Relaxed structures from a DFT study of these cases:
- an O vacancy with added 2 H near the interface of amorphous HfO2 on amorphous In2O3
- an O vacancy near the interface of amorphous HfO2 on amorphous In2O3

They can include metastable forms and reference structures, such as a clean host or a free molecule. Learned potentials proposed many of the starting structures, and made any amorphous part.

A periodic cell (H2Hf40In52O157, charge +4), relaxed in r2SCAN:
251
Lattice="11 0 0 0 11 0 0 0 26.2338" pbc="T T T"
O 10.913 9.534 0.025
Hf 5.422 5.532 0.191
Hf 7.73 8.263 0.232
O 5.867 9.542 0.238
O 9.525 7.232 0.298
O 10.93 4.626 0.469
In 9.818 0.262 0.597
O 1.106 0.858 0.563
O 3.816 6.575 0.624
O 7.726 0.943 0.722
In 1.732 5.774 0.732
O 2.708 3.74 0.983
O 2.845 9.697 1.165
In 0.769 2.909 1.34
In 5.748 0.404 1.373
In 4.422 8.383 1.505
O 3.797 1.325 1.581
O 8.703 9.475 1.674
O 9.929 2.013 1.857
O 6.577 7.518 1.864
In 10.675 8.424 1.932
In 7.952 2.887 1.958
O 5.553 4.752 2.014
O 1.436 7.353 2.224
In 2.173 0.182 2.469
O 6.114 2.115 2.623
In 4.22 3.143 2.628
O 1.012 4.848 2.9
O 8.167 4.697 3.144
O 0.24 10.23 3.116
O 5.661 10.187 3.208
O 1.373 1.98 3.271
In 7.499 9.075 3.326
In 10.111 5.425 3.529
In 6.35 6.061 3.45
O 4.304 7.469 3.495
O 9.786 7.518 3.71
In 2.385 6.473 3.84
In 10.324 1.422 3.874
O 8.291 1.922 4.021
O 3.506 4.516 4.147
In 6.386 0.919 4.482
O 2.751 10.491 4.492
O 4.35 1.968 4.594
In 1.578 3.617 4.599
O 10.423 3.49 4.742
O 6.994 7.628 4.726
O 7.923 10.353 4.939
In 4.33 9.01 4.953
In 0.855 9.55 5.035
In 8.181 3.683 5.203
O 6.307 5.05 5.368
O 2.315 8.032 5.41
O 1.328 5.573 5.602
O 10.806 0.443 5.659
In 4.772 3.679 5.746
O 9.163 5.521 5.655
In 8.857 7.542 5.732
In 3.255 0.839 6.056
O 6.706 2.439 6.112
O 5.202 10.695 6.167
O 1.885 2.558 6.412
O 10.376 8.836 6.472
In 9.095 10.593 6.58
In 10.729 4.817 6.846
O 4.666 7.962 6.888
In 5.976 6.289 7.085
In 2.579 6.667 7.069
O 4.12 5.115 7.267
O 4.248 2.312 7.432
O 9.851 2.895 7.358
In 0.421 1.445 7.488
O 7.484 7.801 7.489
O 1.959 10.853 7.547
In 6.027 1.327 7.71
In 5.921 9.363 7.913
O 7.555 10.89 7.997
O 1.422 4.892 8.179
O 10.137 6.373 8.194
In 2.821 3.483 8.312
O 7.535 4.8 8.322
O 10.234 10.918 8.428
In 0.381 9.087 8.577
O 1.728 7.542 8.74
O 4.683 10.934 8.897
In 8.686 3.081 9.015
In 8.36 6.777 9.14
O 1.432 2.107 9.366
O 5.808 6.472 9.402
In 2.646 0.29 9.534
O 6.622 2.299 9.517
In 6.043 4.401 9.726
In 0.544 5.914 9.726
O 9.602 8.604 9.758
In 8.701 10.574 9.92
O 6.606 9.553 10.069
O 4.051 3.866 10.17
O 9.959 4.367 10.158
O 1.484 9.834 10.417
O 9.253 1.671 10.594
H 4.037 2.944 10.566
In 5.631 0.493 10.685
H 8.524 4.464 10.936
In 5.876 7.788 11.018
O 3.718 1.292 11.105
In 0.188 2.83 11.057
O 7.604 4.235 11.339
O 7.888 6.929 11.261
O 1.511 4.585 11.368
O 0.5 7.019 11.508
O 3.863 7.136 11.69
In 9.641 8.135 11.853
In 2.023 8.458 11.853
In 3.419 5.121 11.989
O 8.86 10.126 12.04
O 6.692 0.898 12.34
In 8.161 2.382 12.36
O 0.923 1.654 12.705
O 5.785 8.786 12.807
O 10.005 3.74 12.861
In 3.026 2 12.964
O 4.44 3.529 12.95
In 0.23 5.449 13.028
In 7.931 5.491 13.112
O 0.165 8.961 13.281
O 9.508 6.756 13.47
O 3.107 8.99 13.523
In 7.15 10.149 13.477
In 10.296 10.816 13.506
O 9.224 1.549 13.982
O 3.757 5.782 14.026
O 7.232 3.556 14.081
O 6.251 6.076 14.146
O 1.47 4.016 14.164
Hf 4.577 7.712 14.198
O 3.727 0.894 14.526
Hf 0.087 2.635 14.588
O 8.817 9.428 14.714
Hf 5.24 4.208 14.768
In 2.277 10.364 14.836
O 0.68 6.41 14.872
O 0.535 0.549 15.092
O 6.931 0.397 15.183
Hf 10.43 8.016 15.224
O 6.021 8.406 15.366
Hf 7.943 2.252 15.641
O 9.639 3.659 15.645
Hf 2.357 5.519 15.572
O 1.156 8.88 15.769
O 3.516 3.8 15.856
O 8.982 6.52 16.106
O 3.372 7.251 16.054
O 5.892 2.653 16.169
Hf 4.895 0.618 16.279
Hf 6.995 6.968 16.362
O 3.71 9.942 16.384
O 0.915 2.505 16.539
O 5.714 5.359 16.521
O 9.216 0.893 16.592
Hf 8.143 10.159 16.616
O 9.898 9.076 16.987
Hf 9.307 4.817 17.285
Hf 2.421 8.577 17.345
O 1.84 5.105 17.435
Hf 0.147 0.872 17.462
O 8.003 3.273 17.487
O 6.317 10.9 17.527
O 7.336 8.471 17.567
O 3.647 1.276 17.668
Hf 2.567 3.133 17.687
Hf 6.225 4.09 17.985
O 1.355 10.347 18.028
O 0.795 7.474 18.116
O 7.564 5.719 18.202
O 4.383 3.595 18.508
O 10.599 4.538 18.722
O 8.544 10.289 18.809
O 1.476 1.716 18.931
O 10.061 1.616 19.029
Hf 10.244 8.667 19.001
Hf 6.549 9.715 19.147
O 3.197 9.033 19.221
Hf 2.916 0.155 19.408
Hf 1.258 5.868 19.377
O 5.814 7.906 19.51
O 2.115 3.91 19.65
O 3.204 6.261 19.646
O 9.032 7.342 19.813
O 4.952 10.772 19.895
Hf 0.206 3.007 20.136
O 6.14 4.534 20.059
Hf 7.139 6.471 20.247
Hf 8.938 0.617 20.429
O 10.546 10.05 20.405
Hf 4.091 3.739 20.508
O 7.207 1.837 20.574
O 0.473 7.576 20.614
Hf 4.034 7.682 20.614
O 3.669 1.758 20.751
O 7.196 10.281 21.04
O 0.289 5.005 21.152
O 1.998 10.761 21.217
O 9.571 2.541 21.324
O 8.454 5.197 21.263
Hf 5.621 0.835 21.521
O 5.496 6.658 21.62
Hf 7.476 3.53 21.807
Hf 9.885 6.616 21.859
Hf 0.887 9.177 21.856
O 1.082 2.53 21.97
O 3.202 4.762 21.973
O 7.833 7.63 21.985
O 5.38 2.915 22.116
O 2.767 8.05 22.134
O 9.264 0.201 22.386
O 10.021 8.591 22.691
O 4.268 10.967 22.717
Hf 2.484 1.116 22.811
Hf 8.041 9.61 22.896
Hf 1.312 4.503 23.014
O 6.513 4.792 23.232
O 0.561 6.485 23.243
Hf 10.236 1.823 23.267
O 6.779 0.345 23.498
O 8.219 2.798 23.483
Hf 6.613 6.795 23.46
Hf 4.461 4.42 23.577
O 0.8 0.573 23.707
O 6.192 8.832 23.657
O 3.001 2.854 23.803
O 9.083 6.346 23.904
O 1.188 9.027 23.912
O 10.762 3.695 24.012
Hf 2.666 7.322 24.114
O 4.675 6.4 24.177
O 2.522 5.261 24.462
Hf 5.048 10.331 24.52
Hf 10.475 7.916 24.733
O 3.125 0.449 24.844
O 8.604 9.099 24.826
O 9.376 1.167 25.008
O 3.569 8.934 24.959
Hf 7.435 1.804 25.068
In 9.399 4.779 25.306
O 4.961 3.865 25.479
O 5.484 1.158 25.558
O 6.892 6.625 25.568
Hf 1.838 10.101 25.622
O 1.276 7.351 25.661
In 3.531 2.258 25.856
O 7.856 3.619 26.148

A periodic cell (H2Hf40In52O157, charge +4), relaxed in r2SCAN:
251
Lattice="11 0 0 0 11 0 0 0 26.2338" pbc="T T T"
O 10.919 9.532 0.022
Hf 5.425 5.529 0.198
Hf 7.739 8.256 0.24
O 5.873 9.543 0.237
O 9.534 7.236 0.306
O 10.949 4.617 0.43
In 9.828 0.264 0.606
O 1.11 0.86 0.562
O 3.821 6.575 0.622
O 7.731 0.942 0.726
In 1.734 5.771 0.731
O 2.716 3.741 0.984
O 2.846 9.698 1.166
In 0.771 2.918 1.345
In 5.751 0.407 1.371
In 4.426 8.384 1.504
O 3.799 1.326 1.578
O 8.709 9.48 1.677
O 9.931 2.022 1.857
O 6.579 7.527 1.868
In 10.679 8.426 1.936
In 7.954 2.899 1.963
O 5.561 4.762 2.024
O 1.439 7.347 2.217
In 2.173 0.189 2.47
O 6.112 2.123 2.616
In 4.218 3.15 2.624
O 0.989 4.833 2.882
O 8.173 4.714 3.15
O 0.239 10.241 3.11
O 5.654 10.2 3.212
O 1.371 1.987 3.274
In 7.502 9.1 3.33
In 6.356 6.081 3.463
O 4.306 7.486 3.499
In 10.115 5.445 3.556
O 9.813 7.54 3.731
In 2.387 6.485 3.836
In 10.319 1.442 3.879
O 8.289 1.948 4.017
O 3.498 4.537 4.131
In 6.373 0.943 4.479
O 2.739 10.514 4.506
O 4.331 1.991 4.59
In 1.579 3.628 4.595
O 7.013 7.654 4.724
O 10.425 3.495 4.778
O 7.912 10.392 4.934
In 4.32 9.036 4.951
In 0.839 9.566 5.033
In 8.176 3.704 5.21
O 6.304 5.089 5.39
O 2.304 8.05 5.399
O 1.305 5.592 5.574
O 10.8 0.469 5.666
In 4.769 3.708 5.732
O 9.159 5.535 5.657
In 8.858 7.555 5.754
In 3.24 0.862 6.074
O 6.69 2.469 6.086
O 5.185 10.729 6.18
O 1.871 2.58 6.421
O 10.364 8.869 6.478
In 9.084 10.62 6.578
In 10.726 4.809 6.844
O 4.655 8.003 6.884
In 5.946 6.316 7.13
In 2.56 6.691 7.055
O 4.099 5.141 7.238
O 4.249 2.34 7.42
O 9.809 2.936 7.429
In 0.39 1.492 7.499
O 7.464 7.831 7.507
O 1.933 10.88 7.581
In 6.046 1.385 7.711
In 5.895 9.412 7.909
O 7.536 10.906 7.984
O 1.453 4.943 8.147
O 10.15 6.401 8.155
In 2.834 3.519 8.302
O 7.522 4.884 8.383
O 10.218 10.955 8.433
In 0.406 9.155 8.575
O 1.734 7.592 8.73
O 4.652 0 8.927
In 8.696 3.24 9.146
In 8.395 6.813 9.122
O 1.448 2.141 9.359
O 5.67 6.507 9.401
O 6.608 2.333 9.509
In 2.637 0.345 9.574
In 0.566 5.954 9.691
In 6.04 4.46 9.809
O 9.615 8.641 9.753
In 8.683 10.619 9.903
O 10.133 4.396 10.143
O 6.582 9.632 10.082
O 4.026 3.882 10.206
O 1.489 9.874 10.448
O 9.233 1.713 10.609
H 3.951 2.941 10.588
In 5.615 0.594 10.682
In 0.196 2.815 11.04
In 5.853 7.854 10.978
O 3.679 1.416 11.186
O 7.856 6.978 11.2
O 1.559 4.571 11.414
O 7.187 4.162 11.526
O 0.516 7.026 11.488
O 3.879 7.178 11.728
In 9.64 8.146 11.834
In 3.446 5.17 11.935
In 2.011 8.479 11.874
O 8.853 10.15 12.02
O 6.641 0.984 12.369
In 8.163 2.473 12.361
H 5.25 2.921 12.535
O 0.804 1.521 12.656
O 5.857 8.741 12.841
O 10.038 3.69 12.869
In 7.849 5.545 12.933
O 4.556 3.441 12.977
In 0.203 5.414 12.955
In 2.849 2.053 13.074
O 0.155 8.96 13.261
O 9.482 6.725 13.412
In 7.172 10.198 13.444
In 10.352 10.862 13.389
O 3.13 8.985 13.532
O 9.19 1.524 13.98
O 3.83 5.679 13.982
O 1.587 3.792 14.073
O 7.211 3.531 14.193
Hf 4.602 7.686 14.19
O 6.328 6.09 14.252
O 3.689 0.903 14.54
Hf 0.046 2.587 14.602
O 8.793 9.367 14.704
O 0.689 6.305 14.791
In 2.269 10.333 14.849
Hf 5.335 4.238 14.903
O 0.523 0.516 15.082
O 6.92 0.376 15.186
Hf 10.416 7.984 15.191
O 5.957 8.377 15.433
Hf 2.373 5.458 15.534
Hf 7.94 2.221 15.666
O 9.66 3.632 15.66
O 1.166 8.797 15.737
O 3.555 3.77 15.858
O 3.359 7.181 16.005
O 9.027 6.506 16.112
Hf 4.895 0.586 16.279
O 5.905 2.622 16.256
Hf 7.02 6.943 16.349
O 3.701 9.909 16.384
O 0.93 2.47 16.539
O 9.232 0.86 16.592
O 5.733 5.339 16.601
Hf 8.16 10.124 16.594
O 9.923 9.058 16.962
Hf 9.332 4.801 17.291
Hf 2.424 8.528 17.331
O 1.847 5.073 17.396
Hf 0.155 0.842 17.462
O 8.042 3.247 17.512
O 6.321 10.862 17.52
O 7.379 8.444 17.558
O 3.658 1.245 17.675
Hf 2.584 3.102 17.691
O 1.364 10.306 18.002
Hf 6.272 4.045 18.053
O 0.799 7.441 18.108
O 7.6 5.692 18.216
O 4.402 3.573 18.518
O 10.622 4.516 18.724
O 8.564 10.265 18.801
O 1.491 1.682 18.933
O 10.075 1.594 19.029
Hf 10.251 8.649 18.986
Hf 6.569 9.687 19.136
O 3.2 9.002 19.203
Hf 2.928 0.118 19.404
Hf 1.267 5.846 19.373
O 5.827 7.878 19.49
O 2.128 3.887 19.638
O 3.212 6.246 19.628
O 9.041 7.334 19.818
O 4.962 10.73 19.899
Hf 0.22 2.981 20.135
O 6.157 4.512 20.09
Hf 7.156 6.462 20.257
Hf 8.949 0.595 20.424
O 10.562 10.029 20.392
Hf 4.099 3.704 20.515
O 7.215 1.823 20.562
O 0.484 7.551 20.605
Hf 4.045 7.662 20.603
O 3.684 1.727 20.747
O 7.213 10.263 21.032
O 0.307 4.984 21.149
O 2.011 10.737 21.215
O 9.581 2.52 21.322
O 8.472 5.178 21.265
Hf 5.636 0.807 21.52
O 5.508 6.655 21.617
Hf 7.487 3.512 21.81
Hf 0.899 9.153 21.849
Hf 9.9 6.598 21.86
O 1.099 2.508 21.963
O 3.217 4.746 21.966
O 7.843 7.613 21.988
O 5.391 2.888 22.122
O 2.779 8.03 22.125
O 9.278 0.181 22.38
O 10.032 8.575 22.687
O 4.278 10.95 22.716
Hf 2.497 1.098 22.81
Hf 8.052 9.595 22.895
Hf 1.326 4.486 23.011
O 6.521 4.782 23.226
O 0.572 6.47 23.238
Hf 10.246 1.802 23.267
O 6.79 0.332 23.491
O 8.232 2.788 23.488
Hf 6.62 6.785 23.466
Hf 4.471 4.41 23.579
O 0.812 0.561 23.712
O 6.199 8.822 23.653
O 3.006 2.843 23.8
O 9.094 6.334 23.908
O 1.198 9.016 23.905
O 10.772 3.676 23.994
Hf 2.675 7.313 24.111
O 4.684 6.391 24.174
O 2.535 5.252 24.454
Hf 5.057 10.32 24.522
Hf 10.482 7.907 24.735
O 3.136 0.441 24.844
O 8.609 9.084 24.822
O 9.383 1.149 25.007
O 3.575 8.926 24.959
Hf 7.443 1.792 25.071
In 9.406 4.753 25.287
O 4.965 3.861 25.483
O 5.492 1.153 25.552
O 6.897 6.619 25.573
Hf 1.842 10.095 25.62
O 1.284 7.345 25.656
In 3.531 2.253 25.855
O 7.861 3.61 26.146

A periodic cell (H2Hf40In52O157, charge +4), relaxed in r2SCAN:
251
Lattice="11 0 0 0 11 0 0 0 26.2338" pbc="T T T"
O 10.919 9.527 0.025
Hf 5.41 5.532 0.187
Hf 7.742 8.252 0.244
O 5.87 9.544 0.233
O 9.531 7.229 0.302
O 10.949 4.612 0.436
In 9.827 0.263 0.608
O 1.11 0.86 0.562
O 3.807 6.583 0.604
O 7.73 0.939 0.725
In 1.724 5.771 0.756
O 2.718 3.746 0.983
O 2.84 9.706 1.162
In 5.749 0.413 1.372
In 0.774 2.918 1.356
In 4.418 8.389 1.495
O 3.799 1.332 1.579
O 8.715 9.481 1.672
O 9.935 2.016 1.856
O 6.58 7.535 1.86
In 7.961 2.896 1.964
O 5.549 4.77 2.013
In 10.685 8.44 1.951
O 1.437 7.353 2.225
In 2.176 0.195 2.474
O 6.113 2.131 2.606
In 4.215 3.159 2.636
O 0.996 4.834 2.886
O 8.18 4.718 3.139
O 0.255 10.24 3.132
O 5.665 10.209 3.208
O 1.374 1.995 3.277
In 7.506 9.106 3.328
In 6.366 6.083 3.44
O 4.304 7.506 3.482
In 10.126 5.441 3.566
O 9.789 7.531 3.708
In 2.392 6.497 3.845
In 10.324 1.442 3.886
O 8.293 1.949 4.006
O 3.485 4.565 4.137
In 6.385 0.958 4.476
O 2.77 10.538 4.503
O 4.338 2.037 4.583
In 1.576 3.631 4.619
O 7.008 7.651 4.713
O 10.416 3.496 4.774
In 4.338 9.065 4.929
O 7.949 10.388 4.926
In 0.889 9.605 5.071
In 8.179 3.72 5.194
O 6.31 5.098 5.359
O 2.323 8.053 5.405
O 1.272 5.604 5.58
O 10.823 0.485 5.676
In 4.753 3.751 5.747
O 9.17 5.544 5.671
In 8.878 7.572 5.723
In 3.272 0.905 6.075
O 6.703 2.499 6.064
O 5.232 10.793 6.13
O 1.897 2.584 6.426
O 10.397 8.864 6.474
In 9.116 10.627 6.574
O 4.692 8.081 6.848
In 10.721 4.814 6.883
In 5.969 6.396 7.032
In 2.546 6.667 7.049
O 4.136 5.223 7.222
O 4.276 2.409 7.427
O 7.522 7.887 7.441
In 0.446 1.493 7.522
O 9.861 2.925 7.469
O 1.972 10.868 7.535
In 6.068 1.419 7.682
In 5.948 9.45 7.866
O 7.573 10.935 7.974
O 1.47 4.898 8.162
O 10.136 6.412 8.215
O 7.55 4.864 8.365
O 10.262 10.93 8.431
In 2.922 3.542 8.471
In 0.343 9.062 8.568
O 1.748 7.565 8.738
O 4.701 0.016 8.839
In 8.317 6.831 9.12
In 8.706 3.243 9.159
O 5.887 6.643 9.309
O 1.534 2.085 9.413
In 2.664 0.221 9.53
O 6.649 2.325 9.493
In 6.025 4.492 9.743
In 0.58 5.924 9.71
O 9.562 8.629 9.765
In 8.713 10.644 9.888
O 6.608 9.674 10.095
O 4.085 4.096 10.17
O 10.147 4.384 10.166
O 1.416 9.818 10.425
In 5.664 0.624 10.617
O 9.281 1.703 10.612
In 5.83 7.907 10.95
In 0.241 2.817 11.027
O 3.692 0.788 11.315
O 7.781 7.076 11.287
O 1.555 4.57 11.445
O 7.225 4.197 11.468
O 0.517 7.022 11.503
O 3.992 7.18 11.829
In 9.637 8.143 11.84
In 3.494 5.115 11.874
In 1.983 8.489 11.883
O 8.894 10.17 12.018
O 6.659 1.067 12.337
In 8.2 2.526 12.339
H 5.258 2.883 12.49
O 0.873 1.543 12.664
O 5.679 9.102 12.807
H 4.838 9.607 12.788
In 2.961 1.822 12.935
O 10.053 3.648 12.868
In 7.804 5.569 12.908
O 4.521 3.322 12.955
In 0.192 5.4 12.978
O 0.149 8.968 13.271
In 10.438 10.907 13.314
O 9.467 6.705 13.405
In 7.286 10.367 13.443
O 3.149 9.01 13.516
O 9.174 1.488 13.966
O 3.746 5.584 13.969
O 6.209 6.075 14.14
O 7.194 3.546 14.191
O 1.459 3.901 14.17
Hf 4.49 7.563 14.255
O 3.718 0.858 14.567
Hf 0.045 2.583 14.615
O 8.732 9.338 14.718
O 0.661 6.366 14.805
Hf 5.281 4.196 14.875
In 2.278 10.322 14.901
O 0.534 0.505 15.068
O 6.908 0.395 15.218
Hf 10.402 7.999 15.19
O 5.924 8.307 15.348
Hf 2.293 5.392 15.52
Hf 7.932 2.241 15.662
O 9.645 3.628 15.665
O 1.163 8.802 15.757
O 3.524 3.731 15.869
O 3.325 7.157 15.953
O 9.011 6.506 16.102
Hf 4.896 0.579 16.312
O 5.89 2.619 16.256
Hf 7.016 6.948 16.33
O 3.715 9.878 16.424
O 5.728 5.333 16.542
O 9.231 0.872 16.59
O 0.911 2.446 16.561
Hf 8.162 10.139 16.609
O 9.915 9.063 16.967
Hf 9.315 4.803 17.293
O 1.817 5.053 17.402
Hf 2.406 8.512 17.355
Hf 0.14 0.825 17.48
O 8.022 3.253 17.513
O 7.326 8.454 17.523
O 6.328 10.873 17.544
O 3.645 1.232 17.694
Hf 2.567 3.083 17.703
Hf 6.247 4.057 18.027
O 1.363 10.287 18.008
O 0.784 7.427 18.11
O 7.571 5.701 18.197
O 4.387 3.575 18.512
O 10.598 4.508 18.73
O 8.559 10.244 18.805
O 10.059 1.584 19.034
O 1.476 1.661 18.95
Hf 10.242 8.639 18.995
Hf 6.558 9.675 19.148
O 3.183 8.989 19.223
Hf 2.918 0.104 19.423
Hf 1.252 5.829 19.378
O 5.814 7.867 19.489
O 2.117 3.874 19.642
O 3.196 6.246 19.608
O 9.016 7.331 19.801
O 4.955 10.712 19.909
Hf 0.208 2.97 20.143
O 6.151 4.501 20.076
Hf 7.144 6.449 20.258
Hf 8.94 0.584 20.433
O 10.559 10.019 20.395
Hf 4.099 3.686 20.514
O 7.209 1.808 20.567
O 0.466 7.536 20.605
Hf 4.035 7.643 20.61
O 3.677 1.713 20.75
O 7.211 10.25 21.034
O 0.3 4.971 21.151
O 2 10.726 21.23
O 9.572 2.51 21.326
O 8.467 5.167 21.255
Hf 5.634 0.795 21.532
O 5.502 6.642 21.617
Hf 7.484 3.501 21.808
Hf 9.889 6.585 21.869
Hf 0.893 9.135 21.855
O 1.089 2.495 21.967
O 3.215 4.738 21.953
O 7.839 7.601 21.986
O 5.387 2.878 22.118
O 2.767 8.009 22.13
O 9.277 0.171 22.385
O 10.026 8.564 22.688
O 4.269 10.94 22.719
Hf 2.491 1.091 22.821
Hf 8.048 9.586 22.901
Hf 1.322 4.478 23.011
O 6.518 4.775 23.217
O 0.557 6.458 23.24
Hf 10.241 1.796 23.274
O 6.782 0.325 23.484
O 8.227 2.778 23.484
Hf 6.625 6.776 23.473
Hf 4.466 4.407 23.572
O 0.811 0.559 23.735
O 6.196 8.814 23.652
O 3.001 2.842 23.795
O 9.078 6.325 23.906
O 1.193 9.009 23.909
O 10.766 3.673 23.996
Hf 2.673 7.309 24.125
O 4.687 6.386 24.177
O 2.54 5.247 24.439
Hf 5.056 10.316 24.527
Hf 10.479 7.902 24.742
O 3.139 0.445 24.847
O 8.607 9.08 24.823
O 9.377 1.142 25.007
O 3.57 8.927 24.961
Hf 7.439 1.794 25.077
In 9.408 4.757 25.298
O 5.492 1.151 25.549
O 4.966 3.857 25.473
O 6.895 6.613 25.575
Hf 1.836 10.107 25.62
O 1.275 7.325 25.656
In 3.532 2.257 25.859
O 7.865 3.604 26.143

A periodic cell (H2Hf40In52O157, charge +4), relaxed in r2SCAN:
251
Lattice="11 0 0 0 11 0 0 0 26.2338" pbc="T T T"
O 10.934 9.523 0.039
Hf 5.423 5.538 0.204
O 5.887 9.547 0.241
O 9.548 7.225 0.312
Hf 7.76 8.251 0.265
O 10.978 4.601 0.432
In 9.845 0.265 0.62
O 1.118 0.854 0.58
O 3.818 6.591 0.605
O 7.748 0.937 0.734
In 1.736 5.771 0.78
O 2.736 3.748 0.992
O 2.855 9.703 1.175
In 5.763 0.415 1.385
In 0.792 2.918 1.384
In 4.436 8.39 1.516
O 3.808 1.331 1.588
O 8.732 9.478 1.688
O 9.95 2.012 1.874
O 6.587 7.524 1.864
In 7.977 2.893 1.986
O 5.553 4.769 2.025
In 10.7 8.44 1.981
O 1.448 7.345 2.243
In 2.191 0.188 2.496
O 6.123 2.131 2.617
In 4.221 3.155 2.653
O 1.001 4.815 2.893
O 8.193 4.711 3.161
O 0.276 10.226 3.163
O 5.681 10.205 3.208
O 1.386 1.986 3.297
In 7.519 9.104 3.342
In 6.387 6.072 3.453
O 4.31 7.506 3.494
In 10.143 5.426 3.605
O 9.785 7.511 3.716
In 10.332 1.427 3.905
In 2.402 6.492 3.866
O 8.3 1.935 4.019
O 3.48 4.566 4.152
In 6.394 0.953 4.491
O 2.792 10.526 4.514
O 4.338 2.042 4.59
In 1.575 3.622 4.646
O 7.013 7.646 4.718
O 10.415 3.483 4.783
In 4.35 9.056 4.95
O 7.969 10.372 4.943
In 0.919 9.612 5.122
In 8.189 3.705 5.221
O 6.32 5.094 5.368
O 2.335 8.034 5.435
O 1.237 5.597 5.583
O 10.83 0.472 5.693
O 9.174 5.533 5.714
In 8.881 7.563 5.727
In 4.758 3.754 5.759
In 3.281 0.908 6.087
O 6.701 2.496 6.072
O 5.25 10.804 6.122
O 1.886 2.571 6.449
O 10.416 8.831 6.493
In 9.133 10.604 6.597
In 10.709 4.793 6.933
O 4.723 8.1 6.859
In 5.968 6.393 7.043
In 2.517 6.624 7.058
O 4.133 5.233 7.211
O 4.281 2.421 7.433
O 7.54 7.875 7.449
O 9.84 2.892 7.475
O 1.993 10.855 7.507
In 0.445 1.461 7.555
In 6.064 1.419 7.693
In 5.979 9.47 7.852
O 7.588 10.953 7.975
O 1.471 4.875 8.165
O 10.188 6.441 8.265
O 7.535 4.855 8.377
O 10.278 10.868 8.447
In 2.912 3.508 8.502
In 0.281 8.931 8.615
O 4.704 0.011 8.834
O 1.816 7.514 8.808
In 8.319 6.796 9.123
In 8.678 3.213 9.18
O 5.87 6.637 9.299
O 1.55 2.034 9.438
In 2.647 0.131 9.522
O 6.618 2.322 9.51
In 6.009 4.481 9.784
In 0.598 5.842 9.776
O 9.504 8.596 9.8
In 8.72 10.63 9.915
O 10.162 4.307 10.118
H 3.32 7.295 10.14
O 6.627 9.711 10.086
O 4.046 4.179 10.168
O 1.336 9.777 10.42
In 5.654 0.645 10.637
O 9.27 1.655 10.623
In 5.811 7.959 10.876
In 0.243 2.77 11.061
O 3.625 7.325 11.077
O 3.684 0.636 11.318
O 7.7 7.085 11.282
O 7.357 4.203 11.381
O 1.489 4.563 11.438
O 0.394 6.993 11.54
In 9.55 8.085 11.885
In 1.847 8.487 11.95
In 3.439 5.07 11.952
O 8.883 10.113 12.058
O 6.708 0.974 12.349
In 8.177 2.513 12.336
O 0.916 1.498 12.725
H 4.735 9.531 12.727
O 5.58 9.022 12.752
In 3.046 1.791 12.881
O 10.089 3.562 12.85
In 7.569 5.61 12.896
In 0.101 5.389 13.022
O 4.242 3.44 13.052
O 0.12 8.921 13.332
O 9.3 6.639 13.443
In 10.384 10.862 13.387
O 5.559 5.857 13.544
O 3.159 9.024 13.477
In 7.242 10.265 13.452
O 3.05 6.188 13.667
O 9.167 1.486 13.989
O 7.236 3.591 14.152
O 1.375 3.969 14.225
Hf 4.411 7.586 14.381
O 3.731 0.868 14.596
Hf 0.064 2.554 14.592
Hf 5.239 4.031 14.727
O 8.794 9.411 14.761
O 0.468 6.333 14.922
In 2.308 10.335 14.909
O 0.525 0.455 15.12
O 6.239 7.956 15.072
O 6.923 0.346 15.223
Hf 10.432 8.043 15.256
Hf 2.2 5.454 15.483
Hf 7.951 2.249 15.628
O 9.655 3.616 15.662
O 3.524 3.885 15.829
O 1.257 8.758 15.763
O 3.436 7.079 16.094
O 5.883 2.585 16.176
O 9.086 6.549 16.238
Hf 4.932 0.562 16.307
O 5.91 5.3 16.317
O 3.88 9.751 16.301
O 0.941 2.437 16.548
Hf 7.145 6.963 16.496
O 9.255 0.933 16.609
Hf 8.205 10.216 16.647
O 9.975 9.148 17.014
Hf 9.353 4.762 17.291
O 1.748 5.062 17.391
Hf 2.47 8.509 17.398
Hf 0.187 0.821 17.473
O 7.998 3.255 17.492
O 7.269 8.57 17.526
O 3.65 1.222 17.649
O 6.378 10.973 17.593
Hf 2.568 3.127 17.677
Hf 6.231 4.093 17.93
O 1.491 10.324 17.95
O 0.83 7.473 18.137
O 7.564 5.699 18.228
O 4.398 3.58 18.468
O 10.594 4.495 18.758
O 8.579 10.262 18.841
O 1.509 1.685 18.942
O 10.101 1.578 19.045
Hf 10.258 8.646 19.032
O 3.247 9.031 19.235
Hf 6.567 9.729 19.182
Hf 2.954 0.144 19.436
Hf 1.264 5.836 19.375
O 5.845 7.897 19.509
O 2.146 3.898 19.62
O 3.203 6.293 19.575
O 9.003 7.353 19.793
O 4.98 10.764 19.93
O 6.146 4.509 20.035
Hf 0.238 2.971 20.151
Hf 7.145 6.448 20.284
Hf 8.967 0.604 20.449
O 10.607 10.036 20.4
Hf 4.137 3.701 20.494
O 7.243 1.813 20.591
O 0.466 7.545 20.619
Hf 4.056 7.654 20.621
O 3.698 1.742 20.756
O 7.228 10.265 21.063
O 0.329 4.979 21.151
O 2.029 10.735 21.237
O 9.602 2.521 21.336
O 8.49 5.174 21.252
Hf 5.663 0.82 21.566
O 5.509 6.646 21.623
Hf 7.512 3.51 21.815
O 3.244 4.741 21.933
Hf 9.906 6.591 21.888
Hf 0.917 9.147 21.874
O 1.119 2.504 21.97
O 7.857 7.601 22.004
O 5.417 2.897 22.118
O 2.78 8.017 22.134
O 9.304 0.176 22.396
O 10.043 8.573 22.699
O 4.29 10.955 22.734
Hf 2.513 1.101 22.833
Hf 8.068 9.595 22.917
Hf 1.346 4.484 23.007
O 6.542 4.794 23.211
O 0.575 6.464 23.243
Hf 10.262 1.804 23.289
O 6.804 0.338 23.501
O 8.245 2.786 23.493
Hf 6.643 6.789 23.497
Hf 4.487 4.422 23.568
O 0.83 0.566 23.738
O 6.209 8.827 23.653
O 3.03 2.851 23.796
O 9.1 6.328 23.918
O 1.21 9.015 23.926
O 10.787 3.686 23.991
Hf 2.69 7.317 24.14
O 4.706 6.4 24.18
O 2.57 5.254 24.422
Hf 5.073 10.322 24.545
Hf 10.497 7.905 24.76
O 8.618 9.078 24.837
O 3.153 0.456 24.862
O 9.398 1.152 25.019
O 3.586 8.937 24.969
Hf 7.459 1.805 25.095
In 9.431 4.76 25.312
O 4.989 3.871 25.47
O 5.51 1.161 25.562
O 6.913 6.614 25.585
Hf 1.852 10.117 25.641
O 1.291 7.314 25.664
In 3.558 2.269 25.869
O 7.888 3.607 26.159
